Relaxed point defects in Si13Se2 (P-4m2)

Each is one defect in a periodic cell, named by the atoms that it adds and removes. Nearby atoms may have rearranged, and its site needn't be the most stable one. Unless it was free, the lattice is the bulk crystal's, which may come from another functional.

One interstitial Si atom (Se16Si105, charge -1, atomic moments summing to 0.4 μB), loosely relaxed in r2SCAN+rVV10:
121
Lattice="7.6164 7.6164 0 -7.6164 7.6164 0 0 0 21.9614" pbc="T T T"
Si -3.792 3.794 0.002
Si 0.009 3.798 0.008
Si -3.797 7.6 0.01
Si 0.009 7.605 0.011
Si 3.815 7.603 0.011
Si -3.798 11.408 -0.002
Si 0.012 11.412 0.004
Si 0.004 15.208 0.008
Si 0.018 1.886 1.357
Si -3.779 5.689 1.367
Si 0.019 5.703 1.375
Si 3.809 5.69 1.359
Si -3.803 9.506 1.365
Si 0.007 9.512 1.373
Si 3.826 9.51 1.368
Si 0.009 13.304 1.379
Si -1.874 1.892 2.721
Si -5.681 5.685 2.724
Si -1.877 5.699 2.745
Si -5.703 9.504 2.742
Si -1.908 9.509 2.731
Si 1.921 9.507 2.73
Si -1.915 13.296 2.722
Si 1.921 5.693 2.75
Si -1.845 3.785 4.097
Si 1.901 3.787 4.122
Si -5.663 7.583 4.085
Si -1.886 7.612 4.096
Si 1.94 7.608 4.098
Si 5.739 7.591 4.053
Si -1.952 11.401 4.102
Si 1.927 11.404 4.096
Si -3.749 3.793 5.431
Si 0.026 7.604 5.45
Si 3.868 7.623 5.444
Si -0.024 11.391 5.402
Si 0.026 15.152 5.4
Si 0.026 3.763 5.533
Si 3.773 3.784 5.524
Si -3.774 7.615 5.487
Si 0.042 1.766 6.8
Si -3.761 5.675 6.804
Si -0.011 5.726 6.848
Si 3.802 5.741 6.827
Si 0.006 9.525 6.787
Si 3.876 9.532 6.814
Si -0.017 13.259 6.778
Si -3.833 9.49 6.915
Si 1.938 9.628 8.087
Si 1.917 13.172 8.068
Si -1.89 5.754 8.223
Si 1.894 6.013 8.167
Si 5.789 9.375 8.174
Si -1.87 9.514 8.182
Si -1.901 13.262 8.164
Si -5.76 9.19 8.262
Se -1.317 3.629 9.544
Se -5.714 7.269 9.545
Se 1.877 7.875 9.526
Se 2.094 11.404 9.53
Se 5.699 7.512 9.575
Se -1.914 7.649 9.596
Se -1.805 11.391 9.578
Se 2.313 4.776 10
Si 1.227 2.793 10.178
Se -4.648 9.672 11.792
Se 0.001 5.598 12.435
Se -3.777 5.818 12.429
Se 0.069 9.417 12.389
Se 3.733 9.558 12.434
Se 0.013 13.224 12.438
Se -0.329 1.693 12.482
Se 3.909 5.726 12.522
Si -1.959 9.538 13.632
Si 1.668 1.925 13.668
Si -5.697 5.718 13.811
Si 1.923 5.725 13.827
Si 1.859 9.53 13.818
Si -1.896 5.754 13.859
Si 5.512 9.534 13.914
Si -1.833 13.326 13.922
Si 1.877 3.787 15.107
Si -5.717 7.665 15.084
Si -1.879 7.716 15.112
Si -1.87 11.347 15.13
Si -1.941 3.846 15.196
Si 1.896 7.632 15.167
Si 5.686 7.628 15.233
Si 1.902 11.434 15.165
Si 0.024 0.027 16.516
Si -0.002 3.809 16.518
Si -3.801 7.624 16.464
Si -0.014 7.619 16.519
Si -3.807 11.371 16.467
Si -0.004 11.427 16.528
Si 3.779 7.574 16.562
Si 3.785 11.411 16.553
Si 0.015 1.909 17.888
Si 3.792 5.648 17.869
Si -3.822 5.727 17.862
Si -0.001 5.713 17.88
Si -3.808 9.498 17.867
Si 0.019 9.518 17.884
Si 3.808 9.496 17.9
Si 0.007 13.339 17.872
Si -1.893 1.892 19.248
Si -5.711 5.717 19.242
Si -1.912 5.712 19.232
Si 1.901 5.692 19.248
Si -1.897 9.512 19.233
Si -1.907 13.318 19.226
Si -5.7 9.512 19.251
Si 1.908 9.512 19.259
Si -1.895 3.805 20.596
Si 1.911 3.796 20.609
Si -5.705 7.606 20.612
Si -1.896 7.611 20.602
Si 1.913 7.603 20.608
Si 5.714 7.599 20.602
Si -1.891 11.417 20.595
Si 1.917 11.424 20.603

One interstitial Se atom (Se17Si104, charge +2), loosely relaxed in r2SCAN+rVV10:
121
Lattice="7.6164 7.6164 0 -7.6164 7.6164 0 0 0 21.9614" pbc="T T T"
Si -3.843 7.619 0.017
Si 3.758 7.617 0.019
Si -0.086 2.103 1.358
Si -3.779 5.686 1.362
Si 0.003 5.729 1.374
Si 3.792 5.706 1.373
Si 0.006 9.51 1.37
Si 3.792 9.528 1.37
Si -3.766 9.554 1.353
Si -0.074 13.13 1.391
Se -6.691 7.632 2.029
Si 2 2.091 2.77
Si -1.892 5.709 2.752
Si 1.901 5.723 2.758
Si 5.668 5.682 2.775
Si -1.886 9.53 2.752
Si 1.903 9.5 2.756
Si 5.67 9.554 2.769
Si 1.993 13.148 2.801
Si -1.927 3.827 4.141
Si -1.846 7.619 4.103
Si 1.936 7.613 4.131
Si 5.756 7.619 4.108
Si -1.927 11.408 4.144
Si 1.885 3.902 4.226
Si 1.888 11.314 4.227
Si -5.651 7.588 4.289
Si -3.8 3.801 5.543
Si -0.047 3.813 5.537
Si 0.035 7.616 5.504
Si 3.854 7.619 5.493
Si -3.801 11.429 5.544
Si -0.044 11.415 5.539
Si -3.68 7.621 5.551
Si 7.615 7.615 5.551
Si -0.005 1.91 6.898
Si -3.795 5.707 6.896
Si -0.005 5.723 6.884
Si 3.829 5.729 6.882
Si -3.795 9.528 6.901
Si -0.006 9.507 6.887
Si 3.829 9.506 6.885
Si -0.006 13.32 6.898
Si -5.709 5.715 8.226
Si 1.912 5.725 8.212
Si -5.709 9.519 8.229
Si 1.912 9.51 8.213
Si -1.892 5.72 8.252
Si 5.715 5.715 8.252
Si -1.892 9.511 8.254
Si 5.716 9.511 8.253
Se -1.819 3.81 9.626
Se 1.997 3.819 9.596
Se -5.769 7.616 9.614
Se -1.972 7.615 9.644
Se 1.849 7.617 9.612
Se 5.663 7.613 9.645
Se -1.82 11.419 9.63
Se 1.997 11.417 9.596
Se -0.002 1.888 12.342
Se -3.813 5.689 12.349
Se 0.001 5.694 12.346
Se 3.806 5.688 12.347
Se -3.815 9.498 12.35
Se -0.002 9.507 12.339
Se 3.805 9.498 12.35
Se 0 13.312 12.343
Si -1.904 1.911 13.739
Si 1.897 1.912 13.741
Si -1.903 5.717 13.74
Si 1.901 5.717 13.745
Si 5.712 5.716 13.739
Si -1.903 9.526 13.738
Si 1.897 9.524 13.742
Si 1.899 13.332 13.742
Si -1.906 3.815 15.089
Si 1.895 3.815 15.094
Si -5.717 7.623 15.086
Si -1.905 7.623 15.085
Si 1.896 7.623 15.089
Si 5.718 7.623 15.083
Si -1.905 11.43 15.087
Si 1.896 11.428 15.091
Si 3.806 3.809 16.447
Si -3.809 7.617 16.443
Si 3.81 7.617 16.44
Si 3.804 11.425 16.448
Si -0.009 3.812 16.463
Si -0.005 7.616 16.459
Si 7.616 7.615 16.454
Si -0.007 11.415 16.461
Si -0.002 1.901 17.823
Si -3.807 5.715 17.81
Si -0.008 5.716 17.833
Si 3.802 5.717 17.807
Si -3.803 9.521 17.809
Si -0.007 9.513 17.835
Si 3.798 9.517 17.807
Si -0.001 13.327 17.819
Si -1.915 1.919 19.176
Si 1.912 1.921 19.17
Si -5.708 5.708 19.173
Si -1.918 5.732 19.194
Si 1.909 5.732 19.186
Si 5.705 5.703 19.174
Si -1.917 9.509 19.198
Si 1.908 9.514 19.19
Si -1.919 3.818 20.546
Si 1.945 3.823 20.54
Si -5.69 7.626 20.521
Si 5.592 7.618 20.529
Si -1.914 11.426 20.547
Si 1.942 11.425 20.543
Si -1.937 7.619 20.592
Si 1.879 7.621 20.576
Si 7.568 7.639 21.753
Si -3.795 3.797 21.945
Si 3.825 3.828 21.941
Si 0.019 3.921 21.852
Si 0.02 11.334 21.862
Si -0.021 7.619 21.951

One interstitial Se atom (Se17Si104, charge -2), loosely relaxed in r2SCAN+rVV10:
121
Lattice="7.6164 7.6164 0 -7.6164 7.6164 0 0 0 21.9614" pbc="T T T"
Si -0.001 3.832 -0.001
Si -0.001 11.423 0.001
Si 0 1.912 1.339
Si -3.84 5.755 1.319
Si 3.841 5.755 1.319
Si 0.001 5.738 1.367
Si -3.808 9.542 1.354
Si 0.001 9.523 1.378
Si 3.809 9.542 1.354
Si -0.002 13.321 1.368
Si -1.896 1.903 2.708
Si 1.897 1.903 2.709
Si -5.712 5.715 2.734
Si 5.71 5.713 2.739
Si -1.955 5.763 2.676
Si 1.958 5.763 2.675
Si -1.913 9.54 2.741
Si 1.914 9.54 2.741
Si -1.959 3.852 3.988
Si 1.966 3.852 3.99
Si -5.75 7.619 4.095
Si -1.954 7.63 4.096
Si 1.956 7.629 4.094
Si 5.747 7.62 4.097
Si -1.905 11.433 4.129
Si 1.906 11.436 4.125
Si 0.004 4.008 5.193
Si 0.003 7.662 5.381
Si -0.002 0.054 5.524
Si -3.873 7.587 5.481
Si 3.872 7.584 5.485
Si -3.838 11.362 5.475
Si 3.841 11.366 5.466
Si 0.002 11.519 5.515
Si 0.006 2.192 6.532
Si 0.002 5.77 6.728
Si -3.844 5.652 6.815
Si 3.845 5.65 6.824
Si 0 9.532 6.755
Si -3.93 9.461 6.891
Si 3.92 9.467 6.882
Si 0.001 13.403 6.995
Si 1.673 2.126 8.142
Si -1.682 2.153 8.117
Si -1.898 5.754 8.085
Si 1.899 5.756 8.09
Si -1.922 9.401 8.095
Si 1.92 9.416 8.1
Si -1.957 13.116 8.318
Si 1.964 13.132 8.311
Se -0.041 0.752 9.201
Se -1.886 3.983 9.53
Se 1.888 3.982 9.533
Se -1.816 7.581 9.503
Se 1.863 7.592 9.506
Se -1.897 11.158 9.552
Se 1.903 11.179 9.556
Se 5.34 6.902 10.005
Se -5.304 6.96 9.951
Se -0.005 13.451 12.323
Se -0.002 2.04 12.426
Se -3.745 5.761 12.404
Se -0.002 5.806 12.422
Se 3.734 5.757 12.405
Se -3.831 9.573 12.391
Se 0.001 9.631 12.394
Se 3.828 9.571 12.387
Si 5.695 5.696 13.736
Si 1.914 13.313 13.739
Si -1.881 5.683 13.835
Si 1.872 5.682 13.839
Si -5.719 9.509 13.814
Si -1.914 9.501 13.781
Si 1.915 9.501 13.782
Si 5.714 9.509 13.813
Si -5.707 7.579 15.118
Si -1.903 7.601 15.142
Si 1.898 7.602 15.143
Si 5.704 7.578 15.117
Si -1.911 11.416 15.104
Si 1.908 11.417 15.106
Si -1.899 3.781 15.165
Si 1.893 3.781 15.168
Si -0.002 0.011 16.48
Si -3.82 3.835 16.499
Si -0.003 3.81 16.523
Si 3.817 3.837 16.498
Si -3.814 7.64 16.499
Si -0.003 7.64 16.505
Si 3.81 7.64 16.497
Si -0.002 11.447 16.471
Si -0.003 9.552 17.848
Si -0.001 13.345 17.849
Si -0.002 1.91 17.862
Si -3.814 5.737 17.864
Si -0.002 5.731 17.863
Si 3.812 5.739 17.864
Si -3.808 9.548 17.86
Si 3.806 9.546 17.861
Si -1.901 1.918 19.225
Si 1.898 1.918 19.223
Si -5.719 5.721 19.227
Si -1.906 5.724 19.225
Si 1.904 5.724 19.225
Si 5.718 5.722 19.227
Si -1.9 9.533 19.22
Si 1.897 9.533 19.219
Si -1.902 3.822 20.59
Si 1.901 3.822 20.589
Si -5.721 7.632 20.579
Si -1.901 7.629 20.584
Si 1.9 7.63 20.583
Si 5.72 7.633 20.58
Si -1.903 11.429 20.589
Si 1.901 11.429 20.588
Si -3.816 7.652 21.93
Si 3.816 7.652 21.93
Si -3.81 3.83 21.95
Si 3.809 3.83 21.95
Si 0.001 7.632 21.956
Si 0 15.229 21.958

One interstitial Se atom (Se17Si104, charge -1, atomic moments summing to 0.6 μB), relaxed in r2SCAN+rVV10:
121
Lattice="7.6164 7.6164 0 -7.6164 7.6164 0 0 0 21.9614" pbc="T T T"
Si 0 3.828 -0.001
Si 0 11.422 0.004
Si 0 1.91 1.34
Si -3.837 5.748 1.325
Si 3.84 5.749 1.323
Si 0.001 5.735 1.366
Si -3.807 9.541 1.357
Si 0.001 9.52 1.377
Si 3.808 9.542 1.357
Si 0 13.322 1.369
Si -1.895 1.903 2.71
Si 1.897 1.903 2.709
Si -5.711 5.712 2.736
Si 5.711 5.711 2.739
Si -1.949 5.758 2.682
Si 1.952 5.761 2.678
Si -1.911 9.539 2.741
Si 1.912 9.539 2.741
Si -1.951 3.846 4
Si 1.96 3.85 3.994
Si -5.744 7.619 4.091
Si -1.95 7.63 4.094
Si 1.952 7.63 4.093
Si 5.744 7.619 4.093
Si -1.903 11.431 4.128
Si 1.904 11.433 4.126
Si 0.008 4.011 5.217
Si 0.002 7.668 5.384
Si 0 0.049 5.509
Si -3.868 7.591 5.479
Si 3.868 7.59 5.481
Si -3.839 11.369 5.469
Si 3.839 11.37 5.466
Si 0.001 11.511 5.517
Si 0.008 2.17 6.539
Si 0.002 5.782 6.735
Si -3.832 5.657 6.809
Si 3.832 5.655 6.813
Si 0.002 9.53 6.771
Si -3.914 9.469 6.883
Si 3.908 9.471 6.88
Si 0 13.405 6.981
Si 1.701 2.144 8.128
Si -1.703 2.179 8.103
Si 1.897 5.748 8.093
Si -1.898 5.76 8.088
Si -1.918 9.425 8.111
Si 1.919 9.43 8.119
Si -1.963 13.124 8.293
Si 1.966 13.139 8.292
Se -0.055 0.751 9.147
Se -1.883 3.99 9.536
Se 1.885 3.976 9.543
Se -1.859 7.589 9.521
Se 1.873 7.582 9.522
Se -1.909 11.191 9.566
Se 1.911 11.203 9.569
Se -5.33 7.039 9.899
Se 5.343 7.005 9.932
Se 0.001 13.407 12.349
Se 0 1.988 12.419
Se -3.753 5.744 12.409
Se 3.747 5.737 12.414
Se -0.004 5.778 12.413
Se -3.823 9.566 12.386
Se -0.001 9.582 12.383
Se 3.823 9.566 12.385
Si -1.881 5.688 13.831
Si 1.873 5.687 13.832
Si -5.712 9.514 13.807
Si -1.91 9.504 13.78
Si 1.909 9.504 13.78
Si 5.712 9.515 13.806
Si -1.913 13.315 13.755
Si 1.914 13.314 13.757
Si -5.711 7.591 15.121
Si -1.902 7.606 15.14
Si 1.899 7.606 15.14
Si 5.709 7.591 15.12
Si -1.91 11.414 15.114
Si 1.908 11.413 15.115
Si -1.898 3.787 15.162
Si 1.895 3.787 15.163
Si -0.001 0.007 16.487
Si -3.816 3.827 16.502
Si -0.001 3.809 16.523
Si 3.814 3.828 16.502
Si -3.813 7.632 16.497
Si -0.001 7.637 16.504
Si 3.81 7.632 16.496
Si -0.001 11.44 16.479
Si -0.001 1.907 17.865
Si -3.812 5.731 17.865
Si -0.001 5.729 17.864
Si 3.811 5.732 17.864
Si -3.809 9.537 17.861
Si -0.001 9.544 17.855
Si 3.807 9.537 17.861
Si -0.001 13.34 17.854
Si -1.901 1.916 19.226
Si 1.9 1.916 19.226
Si -5.716 5.719 19.228
Si -1.905 5.722 19.226
Si 1.904 5.722 19.226
Si 5.715 5.719 19.228
Si -1.902 9.53 19.223
Si 1.9 9.53 19.223
Si -1.902 3.821 20.59
Si 1.901 3.82 20.591
Si -5.718 7.628 20.582
Si -1.902 7.627 20.586
Si 1.902 7.627 20.586
Si 5.719 7.629 20.581
Si -1.901 11.428 20.59
Si 1.901 11.428 20.591
Si -3.815 7.648 21.938
Si 3.816 7.649 21.936
Si -3.809 3.827 21.951
Si 3.81 3.827 21.951
Si 0 7.629 21.957
Si 0 15.229 21.958

Se in place of one Si atom (Se17Si103, charge -2), relaxed in r2SCAN+rVV10:
120
Lattice="7.6164 7.6164 0 -7.6164 7.6164 0 0 0 21.9614" pbc="T T T"
Si -3.803 5.701 1.343
Si 0 5.707 1.335
Si 3.808 5.707 1.335
Si -0.006 13.318 1.344
Si 0 1.903 1.36
Si -3.808 9.519 1.36
Si -0.008 9.522 1.362
Si 3.817 9.522 1.362
Si -1.897 1.904 2.741
Si 1.903 1.902 2.733
Si -1.897 5.695 2.703
Si 1.905 5.724 2.702
Si -1.911 9.521 2.741
Si 1.905 9.52 2.72
Si -1.913 13.311 2.703
Si 1.904 13.317 2.707
Si -1.891 3.821 4.102
Si 1.905 3.833 4.071
Si -5.712 7.596 4.079
Si -1.905 7.588 4.066
Si 1.905 7.617 4.082
Si 5.714 7.588 4.065
Si -1.917 11.437 4.103
Si 1.904 11.423 4.083
Si -3.8 7.581 5.44
Si -0.01 7.604 5.436
Si 3.819 7.604 5.437
Si -0.009 15.197 5.439
Si -3.807 3.838 5.455
Si 0.024 3.867 5.469
Si 3.784 3.865 5.471
Si -0.001 11.453 5.455
Si 0.041 1.904 6.725
Si -3.851 9.519 6.728
Si -0.03 9.523 6.766
Si 3.837 9.523 6.766
Si -3.862 5.713 6.876
Si 0.053 5.753 6.873
Si 3.756 5.752 6.874
Si 0.054 13.329 6.876
Se -5.715 9.153 8.039
Si -1.854 1.912 8.116
Si -1.905 5.717 8.137
Si 5.714 5.719 8.137
Si -1.954 9.53 8.119
Si 1.904 9.511 8.078
Si 1.905 5.809 8.349
Si 1.905 13.242 8.368
Se -1.843 3.795 9.523
Se -2.01 7.642 9.523
Se 5.827 7.643 9.524
Se 1.906 7.777 9.539
Se 1.908 11.252 9.522
Se -1.958 11.414 9.524
Se 1.908 4.379 9.975
Se -5.705 6.88 10.178
Se 0.002 1.892 12.363
Se -3.782 5.721 12.36
Se -0.021 5.668 12.353
Se 3.825 5.666 12.351
Se -3.812 9.502 12.367
Se -0.019 9.51 12.383
Se 3.828 9.506 12.384
Se -0.031 13.337 12.361
Si 1.903 5.686 13.712
Si 1.902 13.311 13.713
Si -1.891 5.687 13.815
Si -5.714 9.499 13.769
Si -1.921 9.5 13.787
Si 1.904 9.502 13.761
Si 5.731 9.5 13.788
Si -1.919 13.304 13.814
Si -1.896 3.785 15.142
Si 1.904 3.8 15.1
Si -5.712 7.582 15.099
Si -1.904 7.597 15.134
Si 1.904 7.583 15.084
Si 5.711 7.596 15.135
Si -1.913 11.401 15.142
Si 1.903 11.42 15.087
Si 0.012 3.79 16.49
Si -7.609 7.608 16.483
Si -3.816 7.608 16.483
Si 0.011 7.605 16.477
Si 3.796 7.606 16.478
Si -3.821 11.408 16.49
Si 0.009 11.416 16.478
Si 3.797 11.417 16.478
Si -3.812 5.704 17.848
Si 0.004 5.703 17.847
Si 3.803 5.704 17.848
Si 0.013 9.511 17.841
Si 3.794 9.512 17.841
Si 0.004 13.321 17.848
Si 0.014 1.89 17.855
Si -3.822 9.507 17.855
Si -1.903 5.705 19.213
Si 1.903 5.706 19.222
Si -5.713 9.503 19.233
Si -1.901 9.512 19.201
Si 1.903 9.511 19.221
Si 5.709 9.512 19.201
Si -1.905 13.321 19.213
Si 1.904 13.321 19.222
Si -1.904 3.796 20.573
Si 1.904 3.797 20.58
Si -5.712 7.605 20.595
Si -1.905 7.614 20.574
Si 1.903 7.612 20.588
Si 5.713 7.614 20.574
Si -1.905 11.413 20.573
Si 1.904 11.414 20.581
Si 0.001 3.8 21.943
Si -0.006 7.62 21.949
Si 3.813 7.62 21.949
Si -3.81 11.416 21.943
Si -0.002 11.415 21.943
Si 3.81 11.415 21.943
Si -3.803 7.613 21.953
Si 7.611 7.612 21.953
